Relaxed structures from a DFT study of SiH3SiHSiH3 adsorbed on Si-terminated NbSi2(10-12)

They can include metastable forms and reference structures, such as a clean host or a free molecule. Learned potentials proposed many of the starting structures, and made any amorphous part.

A slab (H7Nb27Si63), relaxed in rev-vdW-DF2 with the first 45 atoms held:
97
Lattice="14.3393 0 0 -4.658 10.7008 0 0 0 25" pbc="T T F"
Si 10.837 1.617 6
Si 6.56 2.243 6.037
Si -0.275 5.184 6
Si 9.787 5.81 6.037
Si 2.952 8.751 6
Si -1.325 9.377 6.037
Si 13.782 0.504 6.487
Si 2.67 4.071 6.487
Si 5.897 7.638 6.487
Nb 8.364 0.541 6.881
Si 4.105 1.081 6.863
Nb 11.592 4.108 6.881
Si 7.332 4.648 6.863
Nb 0.479 7.674 6.881
Si 10.559 8.215 6.863
Nb 0.284 2.986 7.313
Nb 3.511 6.553 7.313
Nb 6.738 10.12 7.313
Nb 1.702 0.082 7.744
Nb 4.929 3.648 7.744
Nb 8.156 7.215 7.744
Si 9.119 3.031 7.763
Si -1.993 6.598 7.763
Si 1.234 10.165 7.763
Si 12.238 1.901 8.138
Si 1.126 5.468 8.138
Si 4.353 9.035 8.138
Si 6.803 2.023 8.588
Si 2.526 2.649 8.626
Si 10.03 5.59 8.588
Si 5.753 6.216 8.626
Si -1.082 9.157 8.588
Si 8.981 9.783 8.626
Si 9.748 0.911 9.076
Si -1.364 4.478 9.076
Si 1.863 8.045 9.076
Nb 4.331 0.947 9.47
Si 0.071 1.487 9.451
Nb 7.558 4.514 9.47
Si 3.298 5.054 9.451
Nb 10.785 8.081 9.47
Si 6.525 8.621 9.451
Nb 10.589 3.393 9.901
Nb -0.523 6.96 9.901
Nb 2.704 10.526 9.901
Nb 12.005 0.482 10.303
Si 5.092 3.433 10.331
Nb 0.887 4.065 10.311
Si 8.321 7.021 10.302
Nb 4.129 7.62 10.317
Si -2.803 10.567 10.318
Si 8.213 2.3 10.728
Si 11.449 5.875 10.724
Si 0.327 9.438 10.706
Si 2.722 2.427 11.2
Si 12.846 3.072 11.172
Si 1.725 6.626 11.179
Si 9.192 9.57 11.236
Si 4.95 10.19 11.158
Si 5.966 5.968 11.275
Si 5.696 1.331 11.673
Si 8.906 4.945 11.694
Si -2.17 8.486 11.685
Nb 0.31 1.377 12.04
Nb 3.533 4.947 12.039
Nb 6.763 8.529 12.033
Si 10.553 1.829 12.165
Si -0.653 5.463 12.198
Si 2.588 8.973 12.189
Nb 3.347 0.225 12.411
Nb 9.82 7.358 12.395
Nb 6.559 3.714 12.572
Nb 7.957 0.868 12.929
Si 1.168 3.773 12.949
Nb 11.203 4.475 12.941
Nb 0.07 7.983 12.856
Si 12.325 0.188 12.957
Si 4.386 7.318 12.968
Si 4.095 2.652 13.204
Si 7.446 6.35 13.227
Si -3.7 9.769 13.214
Si 8.987 3.215 13.412
Si 4.91 9.676 13.542
Si 0.99 10.32 13.477
Si 12.833 2.565 13.559
Si 1.633 6.103 13.581
Si -2.204 6.924 13.591
H 11.514 4.925 14.738
H 7.829 1.067 14.827
Si 6.592 2.208 14.824
Si 7.38 4.753 14.915
Si 9.846 4.718 15.302
H 5.416 1.584 15.529
H 7.326 2.786 16.036
H 9.934 6.043 16.005
H 6.595 5.079 16.15
H 10.075 3.652 16.331

A slab (H7Nb27Si63), relaxed in rev-vdW-DF2 with the first 45 atoms held:
97
Lattice="14.3393 0 0 -4.658 10.7008 0 0 0 25" pbc="T T F"
Si 10.837 1.617 6
Si 6.56 2.243 6.037
Si -0.275 5.184 6
Si 9.787 5.81 6.037
Si 2.952 8.751 6
Si -1.325 9.377 6.037
Si 13.782 0.504 6.487
Si 2.67 4.071 6.487
Si 5.897 7.638 6.487
Nb 8.364 0.541 6.881
Si 4.105 1.081 6.863
Nb 11.592 4.108 6.881
Si 7.332 4.648 6.863
Nb 0.479 7.674 6.881
Si 10.559 8.215 6.863
Nb 0.284 2.986 7.313
Nb 3.511 6.553 7.313
Nb 6.738 10.12 7.313
Nb 1.702 0.082 7.744
Nb 4.929 3.648 7.744
Nb 8.156 7.215 7.744
Si 9.119 3.031 7.763
Si -1.993 6.598 7.763
Si 1.234 10.165 7.763
Si 12.238 1.901 8.138
Si 1.126 5.468 8.138
Si 4.353 9.035 8.138
Si 6.803 2.023 8.588
Si 2.526 2.649 8.626
Si 10.03 5.59 8.588
Si 5.753 6.216 8.626
Si -1.082 9.157 8.588
Si 8.981 9.783 8.626
Si 9.748 0.911 9.076
Si -1.364 4.478 9.076
Si 1.863 8.045 9.076
Nb 4.331 0.947 9.47
Si 0.071 1.487 9.451
Nb 7.558 4.514 9.47
Si 3.298 5.054 9.451
Nb 10.785 8.081 9.47
Si 6.525 8.621 9.451
Nb 10.589 3.393 9.901
Nb -0.523 6.96 9.901
Nb 2.704 10.526 9.901
Nb 12.008 0.489 10.303
Si 5.068 3.42 10.319
Nb 0.885 4.062 10.307
Si 8.329 7.003 10.338
Nb 4.122 7.63 10.306
Si -2.798 10.559 10.33
Si 8.218 2.288 10.713
Si 11.438 5.873 10.746
Si 0.334 9.443 10.705
Si 2.717 2.417 11.226
Si 12.84 3.058 11.154
Si 5.939 5.978 11.229
Si 1.727 6.638 11.169
Si 9.163 9.535 11.246
Si 4.943 10.194 11.175
Si 5.704 1.319 11.715
Si 8.916 4.866 11.694
Si -2.159 8.447 11.702
Nb 0.3 1.381 12.041
Nb 3.52 4.944 12.033
Nb 6.744 8.534 12.03
Si 10.482 1.862 12.179
Si -0.632 5.448 12.19
Si 2.568 9.018 12.209
Nb 3.37 0.201 12.425
Nb 6.566 3.757 12.441
Nb 9.823 7.307 12.53
Si 12.245 0.206 12.945
Nb 7.973 0.857 12.854
Si 1.149 3.802 12.946
Nb 11.193 4.473 12.95
Nb 0.099 8.027 12.854
Si 4.38 7.337 12.951
Si 4.153 2.647 13.212
Si -3.666 9.808 13.151
Si 7.334 6.351 13.254
Si 12.825 2.574 13.542
Si 8.892 3.206 13.645
Si 1.693 6.166 13.568
Si -2.068 6.869 13.601
Si 4.891 9.697 13.58
Si 1.055 10.433 13.62
H 6.005 3.545 14.257
H 9.71 7.415 14.429
Si 9.608 5.695 14.641
Si 7.269 4.643 14.811
H 11.146 4.916 14.792
H 9.666 5.928 16.124
H 4.99 5.067 16.917
Si 6.427 4.67 16.989
H 6.542 3.306 17.581
H 7.194 5.651 17.808

A slab (H7Nb27Si63), relaxed in rev-vdW-DF2 with the first 45 atoms held:
97
Lattice="14.3393 0 0 -4.658 10.7008 0 0 0 25" pbc="T T F"
Si 10.837 1.617 6
Si 6.56 2.243 6.037
Si -0.275 5.184 6
Si 9.787 5.81 6.037
Si 2.952 8.751 6
Si -1.325 9.377 6.037
Si 13.782 0.504 6.487
Si 2.67 4.071 6.487
Si 5.897 7.638 6.487
Nb 8.364 0.541 6.881
Si 4.105 1.081 6.863
Nb 11.592 4.108 6.881
Si 7.332 4.648 6.863
Nb 0.479 7.674 6.881
Si 10.559 8.215 6.863
Nb 0.284 2.986 7.313
Nb 3.511 6.553 7.313
Nb 6.738 10.12 7.313
Nb 1.702 0.082 7.744
Nb 4.929 3.648 7.744
Nb 8.156 7.215 7.744
Si 9.119 3.031 7.763
Si -1.993 6.598 7.763
Si 1.234 10.165 7.763
Si 12.238 1.901 8.138
Si 1.126 5.468 8.138
Si 4.353 9.035 8.138
Si 6.803 2.023 8.588
Si 2.526 2.649 8.626
Si 10.03 5.59 8.588
Si 5.753 6.216 8.626
Si -1.082 9.157 8.588
Si 8.981 9.783 8.626
Si 9.748 0.911 9.076
Si -1.364 4.478 9.076
Si 1.863 8.045 9.076
Nb 4.331 0.947 9.47
Si 0.071 1.487 9.451
Nb 7.558 4.514 9.47
Si 3.298 5.054 9.451
Nb 10.785 8.081 9.47
Si 6.525 8.621 9.451
Nb 10.589 3.393 9.901
Nb -0.523 6.96 9.901
Nb 2.704 10.526 9.901
Nb 12.008 0.489 10.303
Si 5.068 3.42 10.319
Nb 0.885 4.062 10.307
Si 8.329 7.003 10.338
Nb 4.122 7.63 10.306
Si -2.798 10.559 10.33
Si 8.218 2.288 10.713
Si 11.438 5.873 10.746
Si 0.334 9.443 10.705
Si 2.717 2.417 11.226
Si 12.84 3.058 11.154
Si 5.939 5.978 11.229
Si 1.727 6.638 11.169
Si 9.162 9.535 11.246
Si 4.943 10.194 11.175
Si 5.704 1.319 11.714
Si 8.916 4.866 11.694
Si -2.159 8.447 11.702
Nb 0.301 1.381 12.041
Nb 3.52 4.943 12.033
Nb 6.744 8.533 12.03
Si 10.482 1.862 12.179
Si -0.632 5.448 12.191
Si 2.568 9.018 12.209
Nb 3.37 0.201 12.425
Nb 6.566 3.757 12.441
Nb 9.823 7.307 12.531
Si 12.245 0.206 12.944
Nb 7.973 0.857 12.854
Si 1.15 3.802 12.945
Nb 11.193 4.473 12.949
Nb 0.099 8.027 12.854
Si 4.381 7.337 12.951
Si 4.153 2.647 13.212
Si -3.666 9.808 13.151
Si 7.333 6.351 13.256
Si 12.827 2.575 13.542
Si 8.892 3.206 13.644
Si 1.693 6.165 13.568
Si -2.068 6.869 13.601
Si 4.891 9.698 13.579
Si 1.055 10.433 13.62
H 6.005 3.54 14.255
H 9.71 7.414 14.429
Si 9.608 5.694 14.641
Si 7.27 4.641 14.811
H 11.146 4.915 14.791
H 9.667 5.926 16.124
H 5.013 5.048 16.948
Si 6.446 4.633 16.995
H 6.55 3.253 17.552
H 7.232 5.584 17.83

A slab (H7Nb27Si63), relaxed in rev-vdW-DF2 with the first 45 atoms held:
97
Lattice="14.3393 0 0 -4.658 10.7008 0 0 0 25" pbc="T T F"
Si 10.837 1.617 6
Si 6.56 2.243 6.037
Si -0.275 5.184 6
Si 9.787 5.81 6.037
Si 2.952 8.751 6
Si -1.325 9.377 6.037
Si 13.782 0.504 6.487
Si 2.67 4.071 6.487
Si 5.897 7.638 6.487
Nb 8.364 0.541 6.881
Si 4.105 1.081 6.863
Nb 11.592 4.108 6.881
Si 7.332 4.648 6.863
Nb 0.479 7.674 6.881
Si 10.559 8.215 6.863
Nb 0.284 2.986 7.313
Nb 3.511 6.553 7.313
Nb 6.738 10.12 7.313
Nb 1.702 0.082 7.744
Nb 4.929 3.648 7.744
Nb 8.156 7.215 7.744
Si 9.119 3.031 7.763
Si -1.993 6.598 7.763
Si 1.234 10.165 7.763
Si 12.238 1.901 8.138
Si 1.126 5.468 8.138
Si 4.353 9.035 8.138
Si 6.803 2.023 8.588
Si 2.526 2.649 8.626
Si 10.03 5.59 8.588
Si 5.753 6.216 8.626
Si -1.082 9.157 8.588
Si 8.981 9.783 8.626
Si 9.748 0.911 9.076
Si -1.364 4.478 9.076
Si 1.863 8.045 9.076
Nb 4.331 0.947 9.47
Si 0.071 1.487 9.451
Nb 7.558 4.514 9.47
Si 3.298 5.054 9.451
Nb 10.785 8.081 9.47
Si 6.525 8.621 9.451
Nb 10.589 3.393 9.901
Nb -0.523 6.96 9.901
Nb 2.704 10.526 9.901
Nb 12.006 0.491 10.296
Si 5.09 3.44 10.33
Nb 0.886 4.06 10.311
Si 8.319 6.994 10.33
Nb 4.125 7.619 10.304
Si -2.792 10.564 10.312
Si 8.219 2.303 10.734
Si 11.45 5.865 10.733
Si 0.329 9.44 10.702
Si 4.952 10.188 11.147
Si 2.721 2.422 11.189
Si 12.844 3.059 11.158
Si 1.725 6.625 11.173
Si 9.171 9.557 11.211
Si 5.963 5.97 11.264
Si 5.695 1.346 11.668
Si 8.908 4.88 11.702
Si -2.175 8.451 11.713
Nb 0.295 1.382 12.046
Nb 3.534 4.945 12.035
Nb 6.749 8.529 12.03
Si 10.517 1.859 12.175
Si -0.634 5.44 12.19
Si 2.611 8.957 12.182
Nb 3.34 0.218 12.405
Nb 9.823 7.347 12.466
Nb 6.548 3.721 12.597
Nb 0.084 7.989 12.85
Si 12.273 0.22 12.932
Nb 7.964 0.871 12.901
Nb 11.208 4.462 12.915
Si 1.184 3.767 12.958
Si 4.393 7.319 12.952
Si -3.677 9.839 13.127
Si 4.053 2.664 13.217
Si 7.428 6.391 13.262
Si 1.006 10.309 13.444
Si 4.933 9.698 13.535
Si 12.826 2.597 13.561
Si 8.965 3.218 13.588
Si 1.629 6.099 13.576
Si -2.106 6.845 13.591
H 9.957 8.674 14.019
Si 9.666 5.869 14.643
Si 6.441 2.074 14.745
H 7.809 1.095 14.785
H 10.937 4.829 14.808
Si 7.507 4.74 14.902
H 5.288 1.164 15.164
H 9.921 6.506 15.977
H 6.883 2.546 16.109
H 6.915 4.903 16.262

A slab (H7Nb27Si63), relaxed in rev-vdW-DF2 with the first 45 atoms held:
97
Lattice="14.3393 0 0 -4.658 10.7008 0 0 0 25" pbc="T T F"
Si 10.837 1.617 6
Si 6.56 2.243 6.037
Si -0.275 5.184 6
Si 9.787 5.81 6.037
Si 2.952 8.751 6
Si -1.325 9.377 6.037
Si 13.782 0.504 6.487
Si 2.67 4.071 6.487
Si 5.897 7.638 6.487
Nb 8.364 0.541 6.881
Si 4.105 1.081 6.863
Nb 11.592 4.108 6.881
Si 7.332 4.648 6.863
Nb 0.479 7.674 6.881
Si 10.559 8.215 6.863
Nb 0.284 2.986 7.313
Nb 3.511 6.553 7.313
Nb 6.738 10.12 7.313
Nb 1.702 0.082 7.744
Nb 4.929 3.648 7.744
Nb 8.156 7.215 7.744
Si 9.119 3.031 7.763
Si -1.993 6.598 7.763
Si 1.234 10.165 7.763
Si 12.238 1.901 8.138
Si 1.126 5.468 8.138
Si 4.353 9.035 8.138
Si 6.803 2.023 8.588
Si 2.526 2.649 8.626
Si 10.03 5.59 8.588
Si 5.753 6.216 8.626
Si -1.082 9.157 8.588
Si 8.981 9.783 8.626
Si 9.748 0.911 9.076
Si -1.364 4.478 9.076
Si 1.863 8.045 9.076
Nb 4.331 0.947 9.47
Si 0.071 1.487 9.451
Nb 7.558 4.514 9.47
Si 3.298 5.054 9.451
Nb 10.785 8.081 9.47
Si 6.525 8.621 9.451
Nb 10.589 3.393 9.901
Nb -0.523 6.96 9.901
Nb 2.704 10.526 9.901
Nb 11.998 0.496 10.303
Si 5.078 3.423 10.343
Nb 0.889 4.062 10.314
Si 8.329 6.99 10.325
Nb 4.121 7.621 10.3
Si -2.802 10.556 10.345
Si 8.214 2.313 10.739
Si 11.443 5.873 10.716
Si 0.323 9.421 10.705
Si 2.701 2.396 11.197
Si 12.833 3.075 11.182
Si 5.947 5.986 11.216
Si 1.716 6.625 11.183
Si 9.172 9.548 11.217
Si 4.946 10.198 11.157
Si 5.724 1.32 11.696
Si 8.919 4.865 11.747
Si -2.188 8.468 11.726
Nb 0.287 1.376 12.033
Nb 3.518 4.951 12.019
Nb 6.743 8.522 12.032
Si 10.477 1.874 12.171
Si -0.656 5.432 12.208
Si 2.623 8.966 12.163
Nb 9.823 7.335 12.438
Nb 3.355 0.217 12.528
Nb 6.556 3.8 12.519
Nb 0.08 7.964 12.829
Si 12.271 0.218 12.939
Nb 7.972 0.865 12.905
Nb 11.183 4.439 12.864
Si 4.396 7.33 12.943
Si 1.179 3.726 12.973
Si 7.453 6.309 13.13
Si 4.145 2.715 13.152
Si -3.774 9.787 13.216
Si 4.97 9.758 13.548
Si 1.046 10.269 13.489
Si 12.781 2.58 13.58
Si 8.989 3.204 13.623
Si 1.597 6.055 13.579
Si -2.177 6.836 13.594
H 6.686 5.132 14.006
H -1.883 10.583 14.323
Si 4.078 0.432 15.246
Si 6.418 3.116 15.151
Si 6.608 0.79 15.303
H 7.658 3.543 15.907
H 3.503 1.606 15.983
H 5.275 3.636 15.993
H -0.706 9.939 16.146
H 2.33 10.688 16.508
